Relaxed structures: Fm-3m SrO(100) on P63mc GaN(10-10)

6 cells of SrO(100) on 5 of GaN(10-10), with [001] along [0001]; the film is strained by +3.0% and +0.7% in the plane and −0.7% along its normal. The learned potential PET-MAD placed the film on the substrate, for up to three pairs of terminations. DFT then relaxed up to 6 Å on each side of the interface, with the rest of the substrate held and the rest of the film rigid, and the same atoms of each slab alone.

The interface (70 Ga, 70 N, 42 O and 42 Sr atoms), relaxed in r2SCAN+rVV10:
224
Lattice="0 5.1828 0 -15.9118 0 0 0 0 50.4" pbc="T T F"
N -12.729 3.224 7.577
N -9.547 3.224 7.577
N -6.364 3.224 7.577
N -3.182 3.224 7.577
N 0 3.224 7.577
Ga -12.731 5.015 7.841
Ga -9.548 5.015 7.841
Ga -6.366 5.015 7.841
Ga -3.183 5.015 7.841
Ga -0.001 5.015 7.841
Ga -14.319 2.605 8.382
Ga -11.137 2.605 8.382
Ga -7.954 2.605 8.382
Ga -4.772 2.605 8.382
Ga -1.59 2.605 8.382
N -14.321 0.658 8.456
N -11.139 0.658 8.456
N -7.957 0.658 8.456
N -4.774 0.658 8.456
N -1.592 0.658 8.456
N -14.32 3.223 10.302
N -11.137 3.223 10.302
N -7.955 3.223 10.302
N -4.773 3.223 10.302
N -1.59 3.223 10.302
Ga -14.322 5.163 10.356
Ga -11.139 5.163 10.356
Ga -7.957 5.163 10.356
Ga -4.774 5.163 10.356
Ga -1.592 5.163 10.356
N -12.731 0.646 11.22
N -9.549 0.646 11.22
N -6.367 0.646 11.22
N -3.184 0.646 11.22
N -0.002 0.646 11.22
Ga -12.728 2.606 11.21
Ga -9.546 2.606 11.21
Ga -6.364 2.606 11.21
Ga -3.181 2.606 11.21
Ga 0.001 2.606 11.21
Ga -12.729 0 13.059
Ga -9.547 0 13.059
Ga -6.365 0 13.059
Ga -3.182 0 13.059
Ga 0 0 13.059
N -12.729 3.23 13.059
N -9.547 3.23 13.059
N -6.365 3.23 13.059
N -3.182 3.23 13.059
N 0 3.23 13.059
N -14.321 0.639 13.977
N -11.138 0.639 13.977
N -7.956 0.639 13.977
N -4.774 0.639 13.977
N -1.591 0.639 13.977
Ga -14.321 2.591 13.977
Ga -11.138 2.591 13.977
Ga -7.956 2.591 13.977
Ga -4.774 2.591 13.977
Ga -1.591 2.591 13.977
Ga -14.321 0 15.815
Ga -11.138 0 15.815
Ga -7.956 0 15.815
Ga -4.774 0 15.815
Ga -1.591 0 15.815
N -14.321 3.23 15.815
N -11.138 3.23 15.815
N -7.956 3.23 15.815
N -4.774 3.23 15.815
N -1.591 3.23 15.815
N -12.729 0.639 16.733
N -9.547 0.639 16.733
N -6.365 0.639 16.733
N -3.182 0.639 16.733
N 0 0.639 16.733
Ga -12.729 2.591 16.733
Ga -9.547 2.591 16.733
Ga -6.365 2.591 16.733
Ga -3.182 2.591 16.733
Ga 0 2.591 16.733
Ga -12.729 0 18.571
Ga -9.547 0 18.571
Ga -6.365 0 18.571
Ga -3.182 0 18.571
Ga 0 0 18.571
N -12.729 3.23 18.571
N -9.547 3.23 18.571
N -6.365 3.23 18.571
N -3.182 3.23 18.571
N 0 3.23 18.571
N -14.321 0.639 19.489
N -11.138 0.639 19.489
N -7.956 0.639 19.489
N -4.774 0.639 19.489
N -1.591 0.639 19.489
Ga -14.321 2.591 19.489
Ga -11.138 2.591 19.489
Ga -7.956 2.591 19.489
Ga -4.774 2.591 19.489
Ga -1.591 2.591 19.489
Ga -14.32 0.015 21.336
Ga -11.146 0.007 21.321
Ga -7.917 0.007 21.334
Ga -4.811 0.007 21.334
Ga -1.582 0.007 21.321
N -14.321 3.243 21.322
N -11.152 3.232 21.334
N -7.899 3.233 21.337
N -4.829 3.233 21.337
N -1.576 3.232 21.334
Ga -9.501 2.586 22.147
Ga -3.227 2.586 22.146
N -15.91 0.633 22.244
N -12.731 0.634 22.242
N -9.54 0.649 22.165
N -3.189 0.649 22.165
Ga -15.876 2.576 22.222
Ga -12.764 2.576 22.221
N -6.364 0.617 22.302
Ga -6.364 2.566 22.382
Ga -9.521 0.032 24.016
Ga -3.207 0.032 24.014
N -9.517 3.274 23.988
N -3.21 3.274 23.986
Ga -12.729 0.016 24.146
Ga 0.001 0.016 24.147
N -15.865 3.243 24.135
N -12.775 3.243 24.133
Ga -6.364 5.173 24.241
N -6.363 3.193 24.338
Ga -11.108 2.454 24.474
Ga -1.62 2.453 24.475
N -11.097 0.687 24.908
N -1.632 0.686 24.91
N -14.32 0.598 24.974
N -7.999 0.613 24.958
N -4.728 0.613 24.958
Ga -14.319 2.475 25.106
Ga -8.102 2.491 25.059
Ga -4.624 2.491 25.058
O -8.759 2.734 26.947
O -3.962 2.735 26.944
O -14.315 2.685 27.061
Sr -8.943 0.048 27.244
Sr -3.768 0.048 27.239
Sr -14.313 5.168 27.433
Sr -11.694 2.556 27.512
Sr -1.018 2.558 27.511
Sr -6.359 2.629 27.619
O -6.362 0.005 27.782
O -11.763 5.025 27.772
O -0.956 5.024 27.771
O -11.646 2.56 30.024
O -1.065 2.56 30.024
O -14.313 0.027 30.122
O -9.01 0.033 30.086
Sr -6.356 0.021 30.103
O -3.704 0.034 30.085
Sr -14.313 2.6 30.117
Sr -8.998 2.612 30.108
O -6.356 2.609 30.107
Sr -3.717 2.612 30.108
Sr -11.637 5.171 30.085
Sr -1.077 5.171 30.084
Sr -14.313 0.007 32.632
O -11.661 0.007 32.632
Sr -9.009 0.007 32.632
O -6.357 0.007 32.632
Sr -3.705 0.007 32.632
O -1.053 0.007 32.632
O -14.313 2.598 32.632
Sr -11.661 2.598 32.632
O -9.009 2.598 32.632
Sr -6.357 2.598 32.632
O -3.705 2.598 32.632
Sr -1.053 2.598 32.632
O -14.313 0.007 35.188
Sr -11.661 0.007 35.188
O -9.009 0.007 35.188
Sr -6.357 0.007 35.188
O -3.705 0.007 35.188
Sr -1.053 0.007 35.188
Sr -14.313 2.598 35.188
O -11.661 2.598 35.188
Sr -9.009 2.598 35.188
O -6.357 2.598 35.188
Sr -3.705 2.598 35.188
O -1.053 2.598 35.188
Sr -14.313 0.007 37.745
O -11.661 0.007 37.745
Sr -9.009 0.007 37.745
O -6.357 0.007 37.745
Sr -3.705 0.007 37.745
O -1.053 0.007 37.745
O -14.313 2.598 37.745
Sr -11.661 2.598 37.745
O -9.009 2.598 37.745
Sr -6.357 2.598 37.745
O -3.705 2.598 37.745
Sr -1.053 2.598 37.745
O -14.318 0.004 40.305
Sr -11.658 0.007 40.302
O -9.014 0.004 40.305
Sr -6.354 0.007 40.302
O -3.71 0.004 40.305
Sr -1.05 0.007 40.302
Sr -14.31 2.599 40.302
O -11.666 2.596 40.305
Sr -9.006 2.599 40.302
O -6.362 2.596 40.305
Sr -3.702 2.599 40.302
O -1.058 2.596 40.305
Sr -14.314 0.004 42.823
Sr -9.011 0.004 42.823
Sr -3.706 0.004 42.823
O -14.314 2.589 42.763
Sr -11.662 2.596 42.823
O -9.01 2.589 42.763
Sr -6.359 2.596 42.823
O -3.706 2.589 42.763
Sr -1.055 2.596 42.823
O -11.662 5.181 42.763
O -6.359 5.181 42.763
O -1.054 5.181 42.763

The strained slab of Fm-3m SrO(100) alone (42 O and 42 Sr atoms), relaxed in r2SCAN+rVV10:
84
Lattice="0 5.1828 0 -15.9118 0 0 0 0 28.8" pbc="T T F"
O -14.31 2.586 6.83
Sr -11.659 2.589 6.777
O -9.006 2.586 6.83
Sr -6.355 2.589 6.777
O -3.702 2.586 6.83
Sr -1.051 2.589 6.777
Sr -14.311 5.18 6.777
O -11.658 5.177 6.83
Sr -9.007 5.18 6.777
O -6.354 5.177 6.83
Sr -3.703 5.18 6.777
O -1.05 5.177 6.83
Sr -14.31 2.589 9.296
O -11.659 2.588 9.27
Sr -9.006 2.589 9.296
O -6.355 2.588 9.27
Sr -3.703 2.589 9.296
O -1.051 2.588 9.27
O -14.311 5.18 9.27
Sr -11.658 5.181 9.296
O -9.007 5.18 9.27
Sr -6.354 5.181 9.296
O -3.703 5.18 9.27
Sr -1.051 5.181 9.296
O -14.31 2.59 11.844
Sr -11.658 2.59 11.844
O -9.006 2.59 11.844
Sr -6.354 2.59 11.844
O -3.702 2.59 11.844
Sr -1.05 2.59 11.844
Sr -14.31 5.181 11.844
O -11.658 5.181 11.844
Sr -9.006 5.181 11.844
O -6.354 5.181 11.844
Sr -3.702 5.181 11.844
O -1.05 5.181 11.844
Sr -14.31 2.59 14.4
O -11.658 2.59 14.4
Sr -9.006 2.59 14.4
O -6.354 2.59 14.4
Sr -3.702 2.59 14.4
O -1.05 2.59 14.4
O -14.31 5.181 14.4
Sr -11.658 5.181 14.4
O -9.006 5.181 14.4
Sr -6.354 5.181 14.4
O -3.702 5.181 14.4
Sr -1.05 5.181 14.4
O -14.31 2.59 16.957
Sr -11.658 2.59 16.957
O -9.006 2.59 16.957
Sr -6.354 2.59 16.957
O -3.702 2.59 16.957
Sr -1.05 2.59 16.957
Sr -14.31 5.181 16.957
O -11.658 5.181 16.957
Sr -9.006 5.181 16.957
O -6.354 5.181 16.957
Sr -3.702 5.181 16.957
O -1.05 5.181 16.957
Sr -14.307 2.59 19.515
O -11.663 2.587 19.517
Sr -9.003 2.59 19.515
O -6.359 2.587 19.517
Sr -3.699 2.59 19.515
O -1.055 2.587 19.517
O -14.315 5.179 19.517
Sr -11.655 5.182 19.515
O -9.011 5.179 19.517
Sr -6.351 5.182 19.515
O -3.707 5.179 19.517
Sr -1.047 5.182 19.515
O -14.312 2.581 21.975
Sr -11.66 2.587 22.035
O -9.008 2.581 21.975
Sr -6.356 2.587 22.035
O -3.704 2.581 21.975
Sr -1.052 2.587 22.035
Sr -14.312 5.179 22.035
O -11.66 5.173 21.975
Sr -9.008 5.179 22.035
O -6.356 5.173 21.975
Sr -3.704 5.179 22.035
O -1.052 5.173 21.975
